Relaxed structures: I41/amd Sn(100) on P-3m1 Zr5Te6(10-11)

8 cells of Sn(100) on 1 of Zr5Te6(10-11), with [010] along [1-210]; the film is strained by +0.8% and −2.4% in the plane and +0.4% along its normal. The learned potential PET-MAD placed the film on the substrate, for up to three pairs of terminations. DFT then relaxed up to 6 Å on each side of the interface, with the rest of the substrate held and the rest of the film rigid, and the same atoms of each slab alone.

The interface (Sn64Te36Zr30), relaxed in r2SCAN+rVV10:
130
Lattice="11.7704 0 0 5.8852 12.4363 0 0 0 35.84" pbc="T T F"
Te 4.185 8.753 6.581
Te 11.543 3.152 6.923
Te 3.832 3.255 6.95
Zr 4.111 6.024 7.376
Zr 1.83 1.603 8.168
Zr 9.852 1.414 8.34
Te 5.936 11.714 8.431
Te 9.812 11.825 8.389
Te 13.706 11.711 8.492
Te 13.442 6.123 8.695
Te 9.726 6.208 8.692
Zr 14.302 8.924 8.989
Zr 5.75 8.875 9.1
Zr 9.555 9.119 9.238
Te 6.046 5.898 9.279
Zr 3.522 4.116 9.787
Zr 8.315 4.049 9.912
Zr 11.678 4.05 9.889
Te 5.922 2.256 10.291
Zr 7.941 11.446 10.619
Zr 15.715 11.365 10.614
Te 11.864 8.867 10.832
Zr 11.676 11.828 10.775
Te 1.906 2.028 10.908
Te 9.916 1.962 11.032
Te 4.053 8.533 11.336
Te 7.728 8.605 11.293
Zr 10.038 6.598 11.552
Zr 13.53 6.571 11.561
Te 3.958 4.952 12.588
Te 7.813 4.952 12.588
Te 5.885 11.834 12.749
Zr 4.279 2.041 12.765
Zr 7.492 2.041 12.765
Te 11.77 4.684 12.781
Te 13.707 11.569 12.848
Te 9.811 11.578 12.944
Zr 7.627 9.956 14.006
Zr 15.893 9.966 13.964
Te 9.867 7.921 14.3
Te 13.673 7.918 14.3
Te 5.853 7.68 14.469
Te 1.891 2.107 14.724
Zr 5.878 4.767 14.717
Te 9.855 2.092 14.885
Zr 9.683 5.081 14.862
Zr 13.864 5.088 14.874
Te 5.859 1.827 15.16
Zr 14.098 12.339 15.607
Zr 5.918 12.389 15.595
Zr 3.509 0.005 15.732
Te 11.648 10.63 16.321
Zr 7.916 7.407 16.398
Zr 3.777 7.463 16.499
Zr 11.799 7.696 16.491
Te 7.826 10.346 16.833
Te 15.925 10.385 16.796
Te 7.772 4.601 16.905
Te 11.754 4.9 16.926
Te 3.986 4.653 16.973
Zr 1.776 2.712 17.564
Zr 9.999 2.764 17.894
Te 7.765 0.941 18.254
Te 11.81 0.622 18.43
Zr 13.549 10.402 18.372
Sn 3.751 0.739 18.667
Te 13.738 7.621 18.749
Sn 6.084 7.332 18.808
Sn 9.663 7.497 18.81
Sn 9.165 4.806 20.037
Sn 3.419 3.351 20.145
Sn 12.106 3.658 20.24
Sn 6.137 4.642 20.324
Sn 5.885 1.244 20.635
Sn 9.678 1.514 20.785
Sn 6.13 9.559 20.764
Sn 11.959 10.64 20.848
Sn 15.27 10.92 20.76
Sn 11.768 6.534 20.857
Sn 9.283 9.434 20.878
Sn 7.954 12.12 20.862
Sn 4.182 6.863 21.255
Sn 12.045 2.026 22.809
Sn 3.275 2.259 22.952
Sn 9.143 5.332 22.961
Sn 6.157 5.215 23.231
Sn 12.063 8.293 23.311
Sn 6.141 8.287 23.459
Sn 6.156 2.111 23.641
Sn 9.084 2.368 23.59
Sn 12.035 4.95 23.61
Sn 9.105 8.355 23.567
Sn 14.948 8.592 23.607
Sn 12.057 11.416 23.629
Sn 9.138 11.619 23.626
Sn 14.989 11.613 23.571
Sn 3.188 5.211 23.697
Sn 6.176 11.482 23.655
Sn 3.207 0.346 26.441
Sn 9.092 0.346 26.441
Sn 6.149 0.801 26.432
Sn 12.034 0.801 26.432
Sn 3.207 3.455 26.441
Sn 9.092 3.455 26.441
Sn 6.149 3.91 26.432
Sn 12.034 3.91 26.432
Sn 3.207 6.564 26.441
Sn 9.092 6.564 26.441
Sn 6.149 7.019 26.432
Sn 12.034 7.019 26.432
Sn 9.092 9.674 26.441
Sn 14.977 9.674 26.441
Sn 6.149 10.128 26.432
Sn 12.034 10.128 26.432
Sn 6.141 2.066 29.204
Sn 12.026 2.066 29.204
Sn 3.196 2.223 29.225
Sn 9.081 2.223 29.225
Sn 6.141 5.175 29.204
Sn 12.026 5.175 29.204
Sn 3.196 5.332 29.225
Sn 9.081 5.332 29.225
Sn 6.141 8.284 29.204
Sn 12.026 8.284 29.204
Sn 9.081 8.442 29.225
Sn 14.966 8.442 29.225
Sn 6.141 11.393 29.204
Sn 12.026 11.393 29.204
Sn 9.081 11.551 29.225
Sn 14.966 11.551 29.225

The strained slab of I41/amd Sn(100) alone (Sn64), relaxed in r2SCAN+rVV10:
64
Lattice="11.7704 0 0 5.8852 12.4363 0 0 0 21.6" pbc="T T F"
Sn 3.194 0.614 6.594
Sn 6.139 0.575 6.578
Sn 9.08 0.614 6.594
Sn 12.024 0.575 6.579
Sn 3.194 3.722 6.593
Sn 6.139 3.684 6.58
Sn 9.08 3.723 6.594
Sn 12.024 3.683 6.578
Sn 6.14 6.793 6.577
Sn 9.081 6.832 6.594
Sn 12.026 6.793 6.576
Sn 14.965 6.832 6.596
Sn 6.14 9.902 6.577
Sn 9.08 9.941 6.596
Sn 12.025 9.902 6.578
Sn 14.965 9.941 6.595
Sn 6.139 2.035 9.283
Sn 12.024 2.034 9.283
Sn 3.195 2.27 9.296
Sn 9.079 2.27 9.296
Sn 6.14 5.144 9.283
Sn 12.025 5.144 9.281
Sn 3.195 5.379 9.297
Sn 9.079 5.379 9.297
Sn 6.139 8.253 9.282
Sn 12.025 8.253 9.282
Sn 9.08 8.488 9.298
Sn 14.965 8.488 9.298
Sn 6.139 11.362 9.283
Sn 12.025 11.362 9.283
Sn 9.08 11.598 9.297
Sn 14.965 11.598 9.297
Sn 3.198 0.356 12.274
Sn 9.083 0.356 12.274
Sn 6.14 0.811 12.265
Sn 12.025 0.811 12.265
Sn 3.198 3.466 12.274
Sn 9.083 3.466 12.274
Sn 6.14 3.92 12.265
Sn 12.025 3.92 12.265
Sn 3.198 6.575 12.274
Sn 9.083 6.575 12.274
Sn 6.14 7.029 12.265
Sn 12.025 7.029 12.265
Sn 9.083 9.684 12.274
Sn 14.968 9.684 12.274
Sn 6.14 10.138 12.265
Sn 12.025 10.138 12.265
Sn 6.132 2.076 15.037
Sn 12.017 2.076 15.037
Sn 6.132 5.185 15.037
Sn 12.017 5.185 15.037
Sn 6.132 8.294 15.037
Sn 12.017 8.294 15.037
Sn 6.132 11.403 15.037
Sn 12.017 11.403 15.037
Sn 3.187 2.234 15.059
Sn 9.073 2.234 15.059
Sn 3.187 5.343 15.059
Sn 9.073 5.343 15.059
Sn 9.073 8.452 15.059
Sn 14.958 8.452 15.059
Sn 9.073 11.561 15.059
Sn 14.958 11.561 15.059
